Relaxed surfaces of Pd5Se4 (P21/c)

Miller indices refer to the conventional cell with roughly a = 6.7 Å, b = 4.7 Å, c = 11.2 Å, beta = 101.8°. A slab's termination, or an adsorbate's site, needn't be the most stable one. Unless it was free, the lattice is the bulk crystal's, which may come from another functional.

A (10-2) slab (20 Pd and 16 Se atoms), relaxed in r2SCAN:
36
Lattice="4.6331 0 0 0 15.4733 0 0 0 22.3892" pbc="T T F"
Se 3.801 2.466 7.218
Se 3.149 10.203 7.218
Pd 0.589 4.45 7.465
Pd 1.728 12.187 7.465
Se 2.363 6.149 7.64
Se 4.587 13.886 7.64
Pd 0.613 0.79 8.332
Pd 1.703 8.527 8.332
Pd 2.127 2.943 8.927
Pd 0.189 10.68 8.927
Pd 3.676 5.089 9.459
Pd 3.274 12.826 9.459
Se 0.19 7.395 9.869
Se 2.127 15.132 9.869
Pd 3.748 1.424 10.411
Pd 3.201 9.161 10.411
Se 0.456 3.434 10.615
Se 1.86 11.171 10.615
Se 2.773 5.594 11.774
Se 4.177 13.33 11.774
Pd 1.432 7.604 11.978
Pd 0.885 15.34 11.978
Se 2.506 1.633 12.52
Se 4.443 9.37 12.52
Pd 1.359 3.939 12.93
Pd 0.958 11.676 12.93
Pd 4.444 6.085 13.462
Pd 2.506 13.821 13.462
Pd 4.02 0.501 14.057
Pd 2.93 8.238 14.057
Se 0.046 2.879 14.749
Se 2.27 10.616 14.749
Pd 2.905 4.578 14.925
Pd 4.044 12.314 14.925
Se 1.484 6.562 15.171
Se 0.832 14.299 15.171

A (10-2) slab with H added as an adsorbate (1 H, 40 Pd and 32 Se atoms), relaxed in r2SCAN with the first 36 atoms held:
73
Lattice="9.2662 0 0 0 15.4733 0 0 0 22.3892" pbc="T T F"
Se 3.801 2.466 5.968
Se 8.434 2.466 5.968
Se 3.149 10.203 5.968
Se 7.782 10.203 5.968
Pd 0.589 4.45 6.215
Pd 5.222 4.45 6.215
Pd 1.728 12.187 6.215
Pd 6.361 12.187 6.215
Se 2.363 6.149 6.39
Se 6.996 6.149 6.39
Se 4.587 13.886 6.39
Se 9.22 13.886 6.39
Pd 0.613 0.79 7.082
Pd 5.246 0.79 7.082
Pd 1.703 8.527 7.082
Pd 6.336 8.527 7.082
Pd 2.127 2.943 7.677
Pd 6.76 2.943 7.677
Pd 0.189 10.68 7.677
Pd 4.823 10.68 7.677
Pd 3.676 5.089 8.209
Pd 8.309 5.089 8.209
Pd 3.274 12.826 8.209
Pd 7.907 12.826 8.209
Se 0.19 7.395 8.619
Se 4.823 7.395 8.619
Se 2.127 15.132 8.619
Se 6.76 15.132 8.619
Pd 3.748 1.424 9.161
Pd 8.382 1.424 9.161
Pd 3.201 9.161 9.161
Pd 7.834 9.161 9.161
Se 0.456 3.434 9.365
Se 5.089 3.434 9.365
Se 1.86 11.171 9.365
Se 6.494 11.171 9.365
Se 2.775 5.591 10.523
Se 7.417 5.587 10.527
Se 4.165 13.339 10.539
Se 8.814 13.334 10.525
Pd 1.437 7.598 10.725
Pd 6.085 7.59 10.718
Pd 0.889 15.343 10.732
Pd 5.506 15.356 10.716
Se 2.504 1.64 11.268
Se 7.146 1.636 11.268
Se 4.475 9.348 11.25
Se 9.074 9.372 11.276
Pd 1.356 3.944 11.682
Pd 6.006 3.933 11.68
Pd 0.918 11.716 11.722
Pd 5.594 11.697 11.689
Pd 4.46 6.054 12.201
Pd 9.082 6.09 12.217
Pd 7.135 13.869 12.183
Pd 2.506 13.844 12.25
Pd 4.026 0.527 12.807
Pd 8.66 0.528 12.811
Pd 2.972 8.157 12.795
Pd 7.556 8.246 12.807
Se 0.057 2.894 13.512
Se 4.699 2.887 13.512
Se 2.416 10.615 13.457
Se 6.897 10.644 13.519
Pd 2.909 4.564 13.677
Pd 7.541 4.583 13.68
Pd 4.125 12.425 13.747
Pd 8.617 12.394 13.694
Se 1.491 6.542 13.93
Se 6.115 6.563 13.919
Se 5.517 14.385 13.926
Se 0.823 14.332 13.954
H 1.502 10.723 14.622

A (10-2) slab with H added as an adsorbate (1 H, 40 Pd and 32 Se atoms), relaxed in r2SCAN with the first 36 atoms held:
73
Lattice="9.2662 0 0 0 15.4733 0 0 0 22.3892" pbc="T T F"
Se 3.801 2.466 5.968
Se 8.434 2.466 5.968
Se 3.149 10.203 5.968
Se 7.782 10.203 5.968
Pd 0.589 4.45 6.215
Pd 5.222 4.45 6.215
Pd 1.728 12.187 6.215
Pd 6.361 12.187 6.215
Se 2.363 6.149 6.39
Se 6.996 6.149 6.39
Se 4.587 13.886 6.39
Se 9.22 13.886 6.39
Pd 0.613 0.79 7.082
Pd 5.246 0.79 7.082
Pd 1.703 8.527 7.082
Pd 6.336 8.527 7.082
Pd 2.127 2.943 7.677
Pd 6.76 2.943 7.677
Pd 0.189 10.68 7.677
Pd 4.823 10.68 7.677
Pd 3.676 5.089 8.209
Pd 8.309 5.089 8.209
Pd 3.274 12.826 8.209
Pd 7.907 12.826 8.209
Se 0.19 7.395 8.619
Se 4.823 7.395 8.619
Se 2.127 15.132 8.619
Se 6.76 15.132 8.619
Pd 3.748 1.424 9.161
Pd 8.382 1.424 9.161
Pd 3.201 9.161 9.161
Pd 7.834 9.161 9.161
Se 0.456 3.434 9.365
Se 5.089 3.434 9.365
Se 1.86 11.171 9.365
Se 6.494 11.171 9.365
Se 2.766 5.595 10.523
Se 7.406 5.594 10.528
Se 4.155 13.339 10.54
Se 8.833 13.314 10.527
Pd 1.426 7.606 10.731
Pd 6.062 7.602 10.727
Pd 0.901 15.332 10.741
Pd 5.509 15.339 10.725
Se 7.123 1.646 11.248
Se 2.534 1.622 11.294
Se 4.441 9.364 11.267
Se 9.066 9.367 11.283
Pd 5.61 11.685 11.645
Pd 1.357 3.941 11.685
Pd 5.989 3.941 11.681
Pd 0.974 11.663 11.719
Pd 4.44 6.081 12.209
Pd 9.071 6.088 12.221
Pd 7.15 13.825 12.191
Pd 2.485 13.837 12.297
Pd 4.067 0.49 12.837
Pd 8.621 0.526 12.788
Pd 2.933 8.226 12.812
Pd 7.536 8.236 12.817
Se 0.033 2.884 13.494
Se 4.695 2.883 13.514
Se 2.31 10.574 13.543
Se 6.836 10.631 13.524
Pd 2.911 4.577 13.679
Pd 7.526 4.581 13.68
Pd 8.63 12.324 13.689
Pd 4.21 12.197 13.794
H 3.03 13.303 13.82
Se 1.486 6.556 13.926
Se 6.1 6.557 13.93
Se 0.72 14.328 13.949
Se 5.562 14.3 13.966

A (10-2) slab with O added as an adsorbate (1 O, 40 Pd and 32 Se atoms), relaxed in r2SCAN with the first 36 atoms held:
73
Lattice="9.2662 0 0 0 15.4733 0 0 0 22.3892" pbc="T T F"
Se 3.801 2.466 5.968
Se 8.434 2.466 5.968
Se 3.149 10.203 5.968
Se 7.782 10.203 5.968
Pd 0.589 4.45 6.215
Pd 5.222 4.45 6.215
Pd 1.728 12.187 6.215
Pd 6.361 12.187 6.215
Se 2.363 6.149 6.39
Se 6.996 6.149 6.39
Se 4.587 13.886 6.39
Se 9.22 13.886 6.39
Pd 0.613 0.79 7.082
Pd 5.246 0.79 7.082
Pd 1.703 8.527 7.082
Pd 6.336 8.527 7.082
Pd 2.127 2.943 7.677
Pd 6.76 2.943 7.677
Pd 0.189 10.68 7.677
Pd 4.823 10.68 7.677
Pd 3.676 5.089 8.209
Pd 8.309 5.089 8.209
Pd 3.274 12.826 8.209
Pd 7.907 12.826 8.209
Se 0.19 7.395 8.619
Se 4.823 7.395 8.619
Se 2.127 15.132 8.619
Se 6.76 15.132 8.619
Pd 3.748 1.424 9.161
Pd 8.382 1.424 9.161
Pd 3.201 9.161 9.161
Pd 7.834 9.161 9.161
Se 0.456 3.434 9.365
Se 5.089 3.434 9.365
Se 1.86 11.171 9.365
Se 6.494 11.171 9.365
Se 2.785 5.615 10.535
Se 7.395 5.591 10.525
Se 4.192 13.341 10.519
Se 8.806 13.325 10.527
Pd 1.437 7.626 10.724
Pd 6.045 7.591 10.741
Pd 0.885 15.326 10.723
Pd 5.53 15.346 10.736
Se 2.512 1.615 11.277
Se 7.162 1.633 11.292
Se 4.443 9.371 11.268
Se 9.069 9.373 11.275
Pd 1.361 3.964 11.627
Pd 5.987 3.943 11.708
Pd 0.96 11.678 11.679
Pd 5.591 11.677 11.681
Pd 9.073 6.121 12.194
Pd 2.518 13.816 12.21
Pd 7.137 13.806 12.221
Pd 4.414 6.059 12.281
Pd 8.683 0.444 12.827
Pd 4.027 0.492 12.814
Pd 2.927 8.235 12.813
Pd 7.548 8.25 12.812
Se 0.054 2.908 13.45
Se 4.672 2.879 13.498
Se 2.265 10.616 13.5
Se 6.884 10.614 13.511
Pd 2.818 4.541 13.683
Pd 7.569 4.637 13.72
Pd 4.05 12.309 13.68
Pd 8.68 12.291 13.678
Se 1.457 6.603 13.922
Se 0.858 14.251 13.94
Se 5.471 14.292 13.934
Se 6.099 6.592 13.951
O 1.355 3.287 14.547
